Relaxed crystal structures

Mn2F5 (P4/n), relaxed in r2SCAN+U:
{"group": "P4/n", "origin": 2, "cell": {"a": 6.767, "c": 4.092}, "sites": [["Mn", "2c", 0.25, 0.25, 0.2038], ["Mn", "2b", 0.25, 0.75, 0.5], ["F", "2c", 0.25, 0.25, 0.7077], ["F", "8g", 0.3207, 0.5196, 0.2167]]}

Mn2F5 (Cmmm), relaxed in r2SCAN+U:
{"group": "Cmmm", "cell": {"a": 4.125, "b": 12.914, "c": 3.853}, "sites": [["Mn", "4i", 0, 0.1507, 0], ["F", "2a", 0, 0, 0], ["F", "4i", 0, 0.3119, 0], ["F", "4j", 0, 0.1511, 0.5]]}
